Relaxed crystal structures

Mg2Pd6Ag (P42/mnm), relaxed in r2SCAN:
{"group": "P4_2/mnm", "cell": {"a": 8.303, "c": 4.031}, "sites": [["Mg", "4f", 0.3239, 0.3239, 0], ["Pd", "4g", 0.3389, 0.6611, 0], ["Pd", "8i", 0.0043, 0.6652, 0], ["Ag", "2a", 0, 0, 0]]}

Mg2MnH6 (Fm-3m), relaxed in r2SCAN:
{"group": "Fm-3m", "cell": {"a": 6.481}, "sites": [["Mg", "8c", 0.25, 0.25, 0.25], ["Mn", "4a", 0, 0, 0], ["H", "24e", 0.2464, 0, 0]]}

NaMg3Fe2H12 (Pn-3m), relaxed in r2SCAN:
{"group": "Pn-3m", "origin": 2, "cell": {"a": 6.491}, "sites": [["Na", "2a", 0.25, 0.25, 0.25], ["Mg", "6d", 0.25, 0.75, 0.75], ["Fe", "4b", 0, 0, 0], ["H", "24k", -0.0051, -0.0051, 0.2394]]}

Mg7Mn4AlH24 (P-42m), relaxed in r2SCAN:
{"group": "P-42m", "cell": {"a": 6.395, "c": 6.528}, "sites": [["Mg", "1a", 0, 0, 0], ["Mg", "1b", 0.5, 0.5, 0.5], ["Mg", "1c", 0, 0, 0.5], ["Mg", "2e", 0.5, 0, 0], ["Mg", "2f", 0.5, 0, 0.5], ["Mn", "4n", 0.2613, 0.2613, 0.2457], ["Al", "1d", 0.5, 0.5, 0], ["H", "4n", 0.2253, 0.2253, 0.4862], ["H", "4n", 0.2855, 0.2855, 0.0052], ["H", "8o", 0.0128, 0.2445, 0.2186], ["H", "8o", 0.2249, 0.4948, 0.7315]]}

ScMgCrH6 (F-43m), relaxed in r2SCAN:
{"group": "F-43m", "cell": {"a": 6.547}, "sites": [["Mg", "4c", 0.25, 0.25, 0.25], ["Sc", "4d", 0.75, 0.75, 0.75], ["Cr", "4a", 0, 0, 0], ["H", "24f", 0.2539, 0, 0]]}

MgFeGe (P4/nmm), relaxed in PBEsol:
{"group": "P4/nmm", "origin": 2, "cell": {"a": 3.865, "c": 6.159}, "sites": [["Fe", "2a", 0.75, 0.25, 0], ["Ge", "2c", 0.25, 0.25, 0.2257], ["Mg", "2c", 0.25, 0.25, 0.6761]]}

Mg2FeCoGe2 (P-4m2), relaxed in r2SCAN:
{"group": "P-4m2", "cell": {"a": 3.883, "c": 6.326}, "sites": [["Fe", "1a", 0, 0, 0], ["Co", "1b", 0.5, 0.5, 0], ["Ge", "2g", 0, 0.5, 0.2364], ["Mg", "2g", 0, 0.5, 0.6721]]}

MgZrFe4 (F-43m), relaxed in PBEsol:
{"group": "F-43m", "cell": {"a": 6.815}, "sites": [["Zr", "4a", 0, 0, 0], ["Mg", "4c", 0.25, 0.25, 0.25], ["Fe", "16e", 0.6243, 0.6243, 0.6243]]}

MgZrFe2Co2 (Imm2), relaxed in r2SCAN:
{"group": "Imm2", "cell": {"a": 4.932, "b": 4.945, "c": 6.885}, "sites": [["Zr", "2a", 0, 0, 0], ["Mg", "2b", 0, 0.5, 0.2466], ["Fe", "4d", 0, 0.2491, 0.6205], ["Co", "4c", 0.2495, 0, 0.3706]]}

MgCoPt2 (P4/mmm), relaxed in PBEsol:
{"group": "P4/mmm", "cell": {"a": 2.778, "c": 7.34}, "sites": [["Co", "1a", 0, 0, 0], ["Mg", "1b", 0, 0, 0.5], ["Pt", "2h", 0.5, 0.5, 0.2328]]}

Mg2CoCu3 (P-43m), relaxed in r2SCAN:
{"group": "P-43m", "cell": {"a": 6.941}, "sites": [["Mg", "1b", 0.5, 0.5, 0.5], ["Mg", "3d", 0.5, 0, 0], ["Mg", "4e", 0.7509, 0.7509, 0.7509], ["Co", "4e", 0.1202, 0.1202, 0.1202], ["Cu", "12i", 0.6263, 0.6263, 0.1239]]}

CaMgCoNi3 (R3m), relaxed in PBEsol:
{"group": "R3m", "cell": {"a": 4.935, "c": 11.779}, "sites": [["Ca", "3a", 0, 0, 0], ["Mg", "3a", 0, 0, 0.2521], ["Co", "3a", 0, 0, 0.6253], ["Ni", "9b", 0.4988, 0.5012, 0.1251]]}

Mg3Fe2CuGe3 (P4/nmm), relaxed in r2SCAN:
{"group": "P4/nmm", "origin": 2, "cell": {"a": 3.857, "c": 19.53}, "sites": [["Cu", "2a", 0.75, 0.25, 0], ["Fe", "4f", 0.75, 0.25, 0.3319], ["Ge", "2c", 0.25, 0.25, 0.08], ["Ge", "2c", 0.25, 0.25, 0.4149], ["Ge", "2c", 0.25, 0.25, 0.7506], ["Mg", "2c", 0.25, 0.25, 0.2199], ["Mg", "2c", 0.25, 0.25, 0.5556], ["Mg", "2c", 0.25, 0.25, 0.8917]]}

Mg2FeZnGe2 (P4/nmm), relaxed in r2SCAN:
{"group": "P4/nmm", "origin": 2, "cell": {"a": 3.999, "c": 12.85}, "sites": [["Zn", "2a", 0.75, 0.25, 0], ["Fe", "2b", 0.75, 0.25, 0.5], ["Ge", "2c", 0.25, 0.25, 0.129], ["Ge", "2c", 0.25, 0.25, 0.6148], ["Mg", "2c", 0.25, 0.25, 0.3426], ["Mg", "2c", 0.25, 0.25, 0.8238]]}
